Relaxed surfaces of La3MoO6 (R-3)

Miller indices refer to the conventional cell with roughly a = 10.1 Å, c = 11.4 Å. A slab's termination, or an adsorbate's site, needn't be the most stable one. Unless it was free, the lattice is the bulk crystal's, which may come from another functional.

A (21-34) slab with CO added as an adsorbate (1 C, 24 La, 8 Mo and 49 O atoms, net moment 3.8 μB), relaxed in r2SCAN with the first 40 atoms held:
82
Lattice="6.9038 0 0 1.1516 22.3396 0 0 0 22.7283" pbc="T T F"
O 4.726 18.127 6.697
La 4.88 10.056 6.766
La 7.29 13.991 6.822
O 6.297 20.592 6.77
O 0.919 6.594 6.922
O 2.743 9.449 6.945
La 3.987 20.439 6.913
O 6.579 11.818 6.978
O 2.548 14.417 7.013
Mo 6.702 18.58 7.001
O 3.044 0.389 7.111
O 5.902 2.895 7.083
La 2.79 16.846 7.109
La 5.399 0.651 7.248
Mo 2.852 7.21 7.199
O 7.245 16.454 7.207
La 0.834 4.32 7.335
O 3.202 5.285 7.263
O 1.917 19.056 7.336
O 4.864 7.899 7.389
La 4.31 3.784 8.681
O 4.309 11.385 8.679
O 0.218 0.134 8.825
La 6.635 7.49 8.787
O 5.928 14.009 8.778
O 2.006 2.932 8.883
O 2.165 7.729 8.979
La 3.534 13.693 9.027
O 6.318 18.774 8.973
Mo 2.297 0.772 9.059
O 6.331 5.11 9.146
La 2.211 10.19 9.092
Mo 6.324 11.942 9.059
O 3.58 16.154 9.14
O 3.739 20.951 9.236
O 4.375 1.409 9.294
O 6.721 9.874 9.341
La 6.013 16.393 9.332
O 1.436 12.498 9.44
La 1.435 20.099 9.438
La 4.918 19.613 10.811
La 6.073 0.843 10.91
O 7.65 15.979 10.944
O 3.915 4.676 11.046
O 2.558 18.72 11.009
O 1.616 1.098 11.149
La 3.153 7.029 11.139
O 3.214 9.49 11.109
O 5.643 12.291 11.089
O 6.878 20.882 11.134
La 1.726 3.481 11.239
O 5.623 7.439 11.213
Mo 2.832 16.583 11.207
Mo 5.94 5.307 11.252
O 3.107 14.396 11.363
O 4.926 17.201 11.411
O 6.253 3.247 11.527
La 5.559 9.931 11.526
O 1.051 5.905 11.562
La 0.772 13.594 11.585
O 1.927 11.921 12.735
O 4.249 20.668 12.781
O 4.692 0.899 12.874
Mo 2.365 10.025 12.864
La 4.257 13.062 12.876
O 7.309 9.524 12.998
La 6.594 16.753 13
O 2.033 16.979 13.123
O 2.514 7.949 13.171
O 6.088 14.435 13.156
O 2.58 2.897 13.329
O 5.69 5.43 13.327
O 4.191 10.683 13.289
La 2.211 19.322 13.254
La 2.317 0.471 13.371
La 4.759 3.267 13.369
La 7.215 7.222 13.358
O 6.77 19.148 13.401
Mo 6.323 21.158 13.391
O 1.388 21.565 13.535
C 5.553 21.627 14.989
O 4.762 22.171 15.752

A (21-34) slab with CO added as an adsorbate (1 C, 24 La, 8 Mo and 49 O atoms, net moment 4 μB), relaxed in HSE06+D4 with the first 40 atoms held:
82
Lattice="6.9038 0 0 1.1516 22.3396 0 0 0 22.7283" pbc="T T F"
O 4.726 18.127 6.697
La 4.88 10.056 6.766
La 7.29 13.991 6.822
O 6.297 20.592 6.77
O 0.919 6.594 6.922
O 2.743 9.449 6.945
La 3.987 20.439 6.913
O 6.579 11.818 6.978
O 2.548 14.417 7.013
Mo 6.702 18.58 7.001
O 3.044 0.389 7.111
O 5.902 2.895 7.083
La 2.79 16.846 7.109
La 5.399 0.651 7.248
Mo 2.852 7.21 7.199
O 7.245 16.454 7.207
La 0.834 4.32 7.335
O 3.202 5.285 7.263
O 1.917 19.056 7.336
O 4.864 7.899 7.389
La 4.31 3.784 8.681
O 4.309 11.385 8.679
O 0.218 0.134 8.825
La 6.635 7.49 8.787
O 5.928 14.009 8.778
O 2.006 2.932 8.883
O 2.165 7.729 8.979
La 3.534 13.693 9.027
O 6.318 18.774 8.973
Mo 2.297 0.772 9.059
O 6.331 5.11 9.146
La 2.211 10.19 9.092
Mo 6.324 11.942 9.059
O 3.58 16.154 9.14
O 3.739 20.951 9.236
O 4.375 1.409 9.294
O 6.721 9.874 9.341
La 6.013 16.393 9.332
O 1.436 12.498 9.44
La 1.435 20.099 9.438
La 4.922 19.61 10.774
La 6.071 0.846 10.872
O 7.663 15.969 10.906
O 3.916 4.689 11.011
O 2.57 18.71 10.975
O 1.608 1.107 11.119
La 3.147 7.026 11.068
O 3.218 9.483 11.077
O 5.669 12.276 11.084
O 6.862 20.894 11.056
La 1.717 3.489 11.202
Mo 5.945 5.297 11.22
O 5.609 7.425 11.178
Mo 2.842 16.582 11.178
O 3.117 14.38 11.332
O 4.939 17.198 11.373
O 6.257 3.24 11.486
O 1.058 5.903 11.519
La 5.555 9.917 11.472
La 0.792 13.582 11.563
O 1.945 11.883 12.663
O 4.264 20.661 12.732
O 4.701 0.879 12.83
Mo 2.395 10.009 12.82
La 4.288 13.052 12.815
O 7.33 9.506 12.864
La 6.622 16.76 12.942
O 2.514 7.965 13.113
O 6.098 14.424 13.097
O 2.04 16.981 13.081
O 4.192 10.664 13.245
La 2.228 19.318 13.208
La 2.326 0.458 13.27
O 2.598 2.881 13.253
La 4.763 3.265 13.299
O 5.721 5.407 13.297
La 7.213 7.218 13.267
O 6.804 19.127 13.301
Mo 6.344 21.147 13.306
O 1.415 21.542 13.439
C 5.598 21.583 14.915
O 4.823 22.095 15.696

A (21-34) slab with H added as an adsorbate (1 H, 24 La, 8 Mo and 48 O atoms, net moment 1 μB), relaxed in r2SCAN+U with the first 22 atoms held:
81
Lattice="6.9276 0 0 0.8689 22.2984 0 0 0 22.9489" pbc="T T F"
O 4.709 17.974 6.706
La 4.971 9.917 6.766
O 6.237 20.386 6.754
La 7.357 13.798 6.866
La 3.94 20.283 6.932
O 1.043 6.376 6.991
O 2.864 9.322 7.019
O 6.71 11.674 7.011
O 6.149 2.666 7.127
O 2.606 14.261 7.061
Mo 6.701 18.406 7.085
O 3.323 0.226 7.181
Mo 3.022 7.058 7.246
La 5.699 0.479 7.344
O 7.311 16.266 7.3
La 2.849 16.66 7.265
La 1.075 4.157 7.439
O 3.355 5.03 7.354
O 5.06 7.817 7.422
O 1.912 18.858 7.45
La 4.54 3.615 8.71
O 4.452 11.209 8.713
O 5.978 13.869 8.732
La 6.821 7.257 8.808
O 1.361 22.174 8.902
O 2.268 2.738 9.044
Mo 2.588 0.577 9.135
O 2.309 7.514 9.129
Mo 6.413 11.791 9.104
La 3.571 13.508 9.094
O 6.493 18.488 9.118
O 6.587 4.881 9.23
La 2.361 9.991 9.18
O 6.86 9.708 9.317
O 3.701 16.033 9.261
O 3.778 20.66 9.26
O 4.67 1.187 9.399
O 1.507 12.41 9.437
La 6.163 16.136 9.486
La 1.505 19.86 9.606
La 4.95 19.329 10.837
La 6.368 0.748 10.954
O 4.138 4.473 11.059
O 3.482 9.264 11.051
O 0.919 15.757 11.063
O 1.897 0.843 11.196
O 5.807 7.188 11.233
O 5.841 12.102 11.197
O 2.675 18.561 11.24
Mo 6.17 5.087 11.338
La 3.311 6.925 11.28
Mo 2.999 16.353 11.324
O 6.887 20.689 11.325
La 2.034 3.367 11.37
O 3.307 14.222 11.394
La 5.701 9.684 11.483
O 5.104 17.028 11.55
O 6.556 3 11.684
O 1.261 5.642 11.719
La 0.987 13.298 11.769
O 2.297 11.967 12.977
La 4.456 12.929 12.954
O 4.574 20.285 13.029
O 5.21 0.594 13.134
O 7.257 9.241 13.115
La 6.849 16.497 13.114
La 2.755 0.195 13.189
O 6.329 14.26 13.314
O 2.288 16.649 13.309
O 2.959 2.564 13.395
O 2.632 7.653 13.369
Mo 2.397 9.84 13.369
Mo 6.697 20.766 13.357
La 5.134 3.052 13.544
O 5.873 5.167 13.451
La 0.478 7.037 13.509
O 4.541 10.519 13.626
La 2.577 18.92 13.578
O 7.177 18.797 13.734
O 1.763 21.181 13.751
H 5.135 10.098 14.254

A (21-34) slab with H added as an adsorbate (1 H, 24 La, 8 Mo and 48 O atoms, net moment 1 μB), relaxed in r2SCAN+U with the first 22 atoms held:
81
Lattice="6.9276 0 0 0.8689 22.2984 0 0 0 22.9489" pbc="T T F"
O 4.709 17.974 6.706
La 4.971 9.917 6.766
O 6.237 20.386 6.754
La 7.357 13.798 6.866
La 3.94 20.283 6.932
O 1.043 6.376 6.991
O 2.864 9.322 7.019
O 6.71 11.674 7.011
O 6.149 2.666 7.127
O 2.606 14.261 7.061
Mo 6.701 18.406 7.085
O 3.323 0.226 7.181
Mo 3.022 7.058 7.246
La 5.699 0.479 7.344
O 7.311 16.266 7.3
La 2.849 16.66 7.265
La 1.075 4.157 7.439
O 3.355 5.03 7.354
O 5.06 7.817 7.422
O 1.912 18.858 7.45
La 4.54 3.615 8.71
O 4.452 11.209 8.713
O 5.994 13.87 8.742
La 6.804 7.279 8.815
O 1.363 22.183 8.911
Mo 2.59 0.575 9.138
O 2.271 2.742 9.058
O 2.297 7.497 9.117
Mo 6.422 11.778 9.104
La 3.583 13.51 9.112
O 6.495 18.496 9.119
La 2.364 10.007 9.19
O 6.613 4.868 9.269
O 6.865 9.694 9.302
O 3.709 16.046 9.261
O 3.779 20.668 9.263
O 4.673 1.192 9.408
O 1.525 12.389 9.43
La 6.17 16.13 9.49
La 1.51 19.85 9.611
La 4.955 19.32 10.838
La 6.372 0.747 10.957
O 4.137 4.506 11
O 3.523 9.18 11.028
La 3.329 6.918 11.141
O 0.929 15.772 11.06
O 1.905 0.856 11.207
O 5.761 7.141 11.223
O 5.891 12.092 11.178
O 2.683 18.571 11.244
Mo 3.011 16.335 11.328
O 6.891 20.708 11.328
La 2.052 3.351 11.375
Mo 6.162 5.076 11.362
O 3.319 14.217 11.392
La 5.745 9.718 11.595
O 5.113 17.037 11.555
O 6.571 2.998 11.761
O 1.281 5.638 11.816
La 1.006 13.302 11.767
O 0.697 8.983 12.822
O 2.276 11.901 12.921
La 4.485 12.822 13.01
O 4.593 20.291 13.035
La 6.85 16.47 13.121
La 2.773 0.174 13.19
O 5.233 0.607 13.163
Mo 2.641 9.869 13.327
O 6.379 14.257 13.316
O 2.298 16.647 13.315
O 3.012 2.578 13.402
O 4.656 10.586 13.437
Mo 6.722 20.757 13.364
O 5.789 5.23 13.492
La 0.485 6.971 13.524
La 5.173 3.013 13.611
O 2.937 7.548 13.6
La 2.591 18.895 13.583
O 7.197 18.804 13.753
O 1.787 21.187 13.757
H 3.684 7.212 14.104

A (21-34) slab with H added as an adsorbate (1 H, 24 La, 8 Mo and 48 O atoms, net moment 1 μB), relaxed in r2SCAN+U with the first 22 atoms held:
81
Lattice="6.9276 0 0 0.8689 22.2984 0 0 0 22.9489" pbc="T T F"
O 4.709 17.974 6.706
La 4.971 9.917 6.766
O 6.237 20.386 6.754
La 7.357 13.798 6.866
La 3.94 20.283 6.932
O 1.043 6.376 6.991
O 2.864 9.322 7.019
O 6.71 11.674 7.011
O 6.149 2.666 7.127
O 2.606 14.261 7.061
Mo 6.701 18.406 7.085
O 3.323 0.226 7.181
Mo 3.022 7.058 7.246
La 5.699 0.479 7.344
O 7.311 16.266 7.3
La 2.849 16.66 7.265
La 1.075 4.157 7.439
O 3.355 5.03 7.354
O 5.06 7.817 7.422
O 1.912 18.858 7.45
La 4.54 3.615 8.71
O 4.452 11.209 8.713
O 5.991 13.876 8.745
La 6.82 7.256 8.812
O 1.389 22.204 8.881
O 2.27 2.76 9.035
Mo 2.595 0.584 9.139
O 2.333 7.559 9.127
La 2.311 10.019 9.123
Mo 6.396 11.796 9.101
La 3.595 13.53 9.094
O 6.49 18.469 9.115
O 6.587 4.909 9.229
O 6.842 9.723 9.322
O 3.682 16.006 9.279
O 3.808 20.679 9.265
O 4.68 1.213 9.394
O 1.504 12.414 9.433
La 6.136 16.181 9.484
La 1.522 19.87 9.606
La 4.994 19.393 10.882
La 6.352 0.689 10.981
O 4.118 4.53 11.025
O 0.86 15.73 11.111
O 6.906 20.69 11.146
O 1.893 0.879 11.212
La 3.31 6.877 11.233
O 5.792 7.235 11.245
O 3.316 9.353 11.155
O 5.809 12.155 11.182
O 2.685 18.525 11.238
Mo 6.158 5.099 11.338
La 2.012 3.346 11.36
O 3.255 14.165 11.407
Mo 2.98 16.358 11.357
La 5.673 9.731 11.558
La 0.959 13.334 11.637
O 5.086 16.976 11.579
O 6.533 3.027 11.685
O 1.255 5.676 11.701
Mo 2.448 9.854 12.955
O 2.101 11.957 12.988
La 4.319 12.773 12.99
O 4.47 20.352 13.017
O 0.438 9.315 13.05
La 6.839 16.614 13.146
O 5.158 0.687 13.168
La 2.701 0.246 13.261
O 2.636 7.729 13.262
O 4.408 10.602 13.328
O 2.228 16.677 13.321
O 2.948 2.651 13.402
O 5.891 5.213 13.444
La 0.466 7.06 13.452
La 5.134 3.04 13.575
O 7.083 18.772 13.634
La 2.495 19.036 13.551
Mo 6.558 20.858 13.585
O 6.413 14.12 13.718
O 1.727 21.247 13.751
H 6.919 13.697 14.42

A (21-34) slab with H added as an adsorbate (1 H, 24 La, 8 Mo and 48 O atoms, net moment 1 μB), relaxed in r2SCAN+U with the first 22 atoms held:
81
Lattice="6.9276 0 0 0.8689 22.2984 0 0 0 22.9489" pbc="T T F"
O 4.709 17.974 6.706
La 4.971 9.917 6.766
O 6.237 20.386 6.754
La 7.357 13.798 6.866
La 3.94 20.283 6.932
O 1.043 6.376 6.991
O 2.864 9.322 7.019
O 6.71 11.674 7.011
O 6.149 2.666 7.127
O 2.606 14.261 7.061
Mo 6.701 18.406 7.085
O 3.323 0.226 7.181
Mo 3.022 7.058 7.246
La 5.699 0.479 7.344
O 7.311 16.266 7.3
La 2.849 16.66 7.265
La 1.075 4.157 7.439
O 3.355 5.03 7.354
O 5.06 7.817 7.422
O 1.912 18.858 7.45
La 4.54 3.615 8.71
O 4.452 11.209 8.713
La 6.806 7.275 8.8
O 5.998 13.852 8.759
O 1.371 22.195 8.915
Mo 2.598 0.58 9.149
O 2.276 2.75 9.064
O 2.305 7.564 9.107
Mo 6.421 11.76 9.124
La 3.587 13.519 9.095
O 6.503 18.487 9.12
La 2.356 10.031 9.165
O 6.66 4.856 9.306
O 3.716 16.016 9.256
O 3.781 20.664 9.262
O 4.684 1.208 9.407
O 6.883 9.688 9.372
O 1.526 12.38 9.429
La 6.178 16.131 9.492
La 1.513 19.859 9.621
La 4.956 19.317 10.84
O 4.14 4.571 10.921
La 6.387 0.775 10.966
O 5.715 7.15 11.048
La 3.321 6.877 11.126
O 0.934 15.723 11.056
O 1.912 0.866 11.226
O 3.423 9.291 11.184
O 5.946 11.992 11.213
O 2.69 18.523 11.221
Mo 3.016 16.311 11.327
O 6.877 20.725 11.294
La 2.103 3.335 11.417
Mo 6.173 5.105 11.367
O 3.328 14.161 11.4
O 5.118 17.005 11.552
La 5.84 9.597 11.69
La 1.015 13.277 11.764
O 6.613 3.034 11.895
O 1.277 5.617 11.901
O 2.246 11.761 12.915
Mo 2.692 9.764 13.034
La 4.507 12.775 12.969
O 4.579 20.284 13.022
O 5.252 0.564 13.141
O 0.697 8.958 13.076
La 6.853 16.446 13.12
La 2.768 0.166 13.241
O 3.161 2.568 13.344
O 6.375 14.185 13.291
O 2.288 16.609 13.3
Mo 6.709 20.735 13.338
O 3.02 7.536 13.362
O 4.614 10.526 13.39
O 5.707 5.363 13.514
La 2.586 18.881 13.573
O 1.787 21.133 13.646
H 4.953 5.955 13.67
O 7.187 18.76 13.675
La 5.277 2.818 13.795
La 0.953 6.901 13.795

A (21-34) slab with H added as an adsorbate (1 H, 24 La, 8 Mo and 48 O atoms, net moment 1 μB), relaxed in r2SCAN+U with the first 22 atoms held:
81
Lattice="6.9276 0 0 0.8689 22.2984 0 0 0 22.9489" pbc="T T F"
O 4.709 17.974 6.706
La 4.971 9.917 6.766
O 6.237 20.386 6.754
La 7.357 13.798 6.866
La 3.94 20.283 6.932
O 1.043 6.376 6.991
O 2.864 9.322 7.019
O 6.71 11.674 7.011
O 6.149 2.666 7.127
O 2.606 14.261 7.061
Mo 6.701 18.406 7.085
O 3.323 0.226 7.181
Mo 3.022 7.058 7.246
La 5.699 0.479 7.344
O 7.311 16.266 7.3
La 2.849 16.66 7.265
La 1.075 4.157 7.439
O 3.355 5.03 7.354
O 5.06 7.817 7.422
O 1.912 18.858 7.45
La 4.54 3.615 8.71
O 4.452 11.209 8.713
La 6.808 7.268 8.797
O 6.002 13.856 8.76
O 1.368 22.191 8.917
Mo 2.594 0.581 9.148
O 2.273 2.742 9.059
O 2.339 7.551 9.13
Mo 6.425 11.764 9.118
La 3.589 13.518 9.093
O 6.503 18.492 9.121
O 6.638 4.879 9.242
La 2.364 10.015 9.18
O 3.715 16.014 9.258
O 3.786 20.663 9.263
O 4.678 1.2 9.407
O 6.891 9.697 9.372
O 1.531 12.372 9.433
La 6.173 16.143 9.488
La 1.515 19.872 9.617
La 4.967 19.336 10.847
O 4.112 4.596 10.896
La 6.371 0.786 10.985
O 5.674 7.179 11.044
O 0.936 15.74 11.054
O 1.91 0.868 11.226
La 3.299 6.859 11.155
O 3.388 9.26 11.247
O 5.932 12.011 11.208
O 2.698 18.537 11.226
Mo 6.151 5.116 11.332
Mo 3.019 16.328 11.33
O 6.898 20.72 11.308
La 2.074 3.34 11.399
O 3.322 14.167 11.402
O 5.122 17.015 11.552
La 5.833 9.613 11.664
La 1.003 13.303 11.747
O 6.585 3.051 11.797
O 1.269 5.653 11.858
O 2.217 11.777 12.918
O 0.701 8.875 12.975
La 4.51 12.796 12.961
O 4.593 20.308 13.022
Mo 2.662 9.817 13.076
La 6.863 16.476 13.116
La 2.803 0.215 13.236
O 5.26 0.592 13.155
O 3.131 2.597 13.324
O 6.368 14.201 13.282
O 2.292 16.629 13.301
Mo 6.727 20.776 13.347
O 5.747 5.322 13.398
O 4.598 10.541 13.403
O 3.005 7.602 13.57
La 2.591 18.919 13.567
La 5.257 3.047 13.738
La 0.579 6.773 13.743
O 7.195 18.78 13.666
O 1.801 21.161 13.71
H 3.743 7.32 14.122

A (21-34) slab with H added as an adsorbate (1 H, 24 La, 8 Mo and 48 O atoms, net moment 1 μB), relaxed in r2SCAN+U with the first 22 atoms held:
81
Lattice="6.9276 0 0 0.8689 22.2984 0 0 0 22.9489" pbc="T T F"
O 4.709 17.974 6.706
La 4.971 9.917 6.766
O 6.237 20.386 6.754
La 7.357 13.798 6.866
La 3.94 20.283 6.932
O 1.043 6.376 6.991
O 2.864 9.322 7.019
O 6.71 11.674 7.011
O 6.149 2.666 7.127
O 2.606 14.261 7.061
Mo 6.701 18.406 7.085
O 3.323 0.226 7.181
Mo 3.022 7.058 7.246
La 5.699 0.479 7.344
O 7.311 16.266 7.3
La 2.849 16.66 7.265
La 1.075 4.157 7.439
O 3.355 5.03 7.354
O 5.06 7.817 7.422
O 1.912 18.858 7.45
La 4.54 3.615 8.71
O 4.452 11.209 8.713
O 5.968 13.864 8.73
La 6.829 7.248 8.793
O 1.381 22.222 8.877
O 2.263 2.777 9.026
Mo 2.585 0.586 9.133
O 2.35 7.576 9.143
La 2.318 10.045 9.126
Mo 6.4 11.815 9.094
La 3.566 13.555 9.105
O 6.482 18.471 9.11
O 6.587 4.916 9.23
O 6.85 9.715 9.31
O 3.682 16.001 9.264
O 3.795 20.694 9.26
O 4.67 1.23 9.393
O 1.496 12.411 9.424
La 6.146 16.18 9.492
La 1.508 19.874 9.597
La 4.984 19.394 10.894
La 6.332 0.686 10.985
O 4.082 4.569 11.005
O 0.894 15.741 11.068
O 6.881 20.715 11.116
O 1.87 0.904 11.205
O 5.765 7.265 11.232
O 3.315 9.4 11.241
O 5.807 12.113 11.186
O 2.666 18.548 11.223
La 1.981 3.346 11.344
Mo 6.123 5.112 11.326
La 3.279 6.878 11.262
Mo 2.976 16.388 11.342
La 5.675 9.727 11.428
O 3.277 14.212 11.424
O 5.084 17.014 11.542
O 6.496 3.056 11.677
O 1.216 5.699 11.697
La 0.95 13.356 11.75
O 2.238 11.901 12.937
La 4.437 12.971 12.949
O 0.381 9.37 13.024
Mo 2.386 9.839 13.017
O 4.435 20.372 13.021
La 6.808 16.55 13.131
O 5.134 0.718 13.18
La 2.666 0.242 13.258
O 2.569 7.707 13.312
O 6.3 14.215 13.314
O 2.232 16.685 13.302
O 2.916 2.676 13.387
O 5.836 5.246 13.429
La 0.402 7.054 13.434
La 2.437 19.03 13.538
La 5.096 3.035 13.572
O 4.465 10.48 13.559
O 7.053 18.795 13.62
Mo 6.526 20.869 13.597
O 1.688 21.283 13.742
H 4.932 10.037 14.271

A (21-34) slab (24 La, 8 Mo and 48 O atoms), relaxed in r2SCAN+U with the first 22 atoms held:
80
Lattice="6.9276 0 0 0.8689 22.2984 0 0 0 22.9489" pbc="T T F"
O 4.709 17.974 6.706
La 4.971 9.917 6.766
O 6.237 20.386 6.754
La 7.357 13.798 6.866
La 3.94 20.283 6.932
O 1.043 6.376 6.991
O 2.864 9.322 7.019
O 6.71 11.674 7.011
O 6.149 2.666 7.127
O 2.606 14.261 7.061
Mo 6.701 18.406 7.085
O 3.323 0.226 7.181
Mo 3.022 7.058 7.246
La 5.699 0.479 7.344
O 7.311 16.266 7.3
La 2.849 16.66 7.265
La 1.075 4.157 7.439
O 3.355 5.03 7.354
O 5.06 7.817 7.422
O 1.912 18.858 7.45
La 4.54 3.615 8.71
O 4.452 11.209 8.713
O 5.965 13.873 8.731
La 6.826 7.256 8.792
O 1.384 22.227 8.88
O 2.268 2.782 9.031
Mo 2.588 0.588 9.136
O 2.347 7.569 9.132
La 2.289 10.055 9.098
Mo 6.392 11.816 9.086
La 3.566 13.553 9.125
O 6.477 18.474 9.11
O 6.592 4.917 9.235
O 6.829 9.718 9.269
O 3.671 15.992 9.276
O 3.794 20.694 9.264
O 4.674 1.234 9.395
O 1.487 12.423 9.423
La 6.135 16.184 9.488
La 1.506 19.876 9.595
La 4.982 19.391 10.901
La 6.338 0.693 10.989
O 4.108 4.57 11.022
O 0.874 15.734 11.076
O 6.877 20.723 11.111
O 1.877 0.915 11.209
La 3.3 6.887 11.221
O 5.77 7.267 11.237
O 3.276 9.36 11.168
O 5.797 12.134 11.163
O 2.661 18.534 11.213
La 1.991 3.354 11.349
Mo 6.148 5.128 11.337
Mo 2.963 16.37 11.356
La 5.671 9.755 11.454
O 3.247 14.171 11.464
O 5.07 17.006 11.548
O 6.518 3.068 11.687
O 1.248 5.735 11.71
La 0.915 13.372 11.731
O 0.559 9.37 12.825
O 2.123 11.775 12.93
Mo 2.562 9.874 12.978
La 4.434 12.868 12.979
O 4.421 20.382 13.016
La 6.777 16.538 13.14
O 5.133 0.736 13.183
La 2.665 0.255 13.266
O 2.66 7.839 13.306
O 4.403 10.482 13.347
O 6.272 14.183 13.298
O 2.198 16.689 13.307
O 2.925 2.692 13.387
O 5.887 5.289 13.436
La 0.429 7.128 13.395
La 2.408 19.036 13.518
La 5.103 3.067 13.563
O 7.023 18.799 13.589
Mo 6.512 20.88 13.588
O 1.674 21.293 13.726
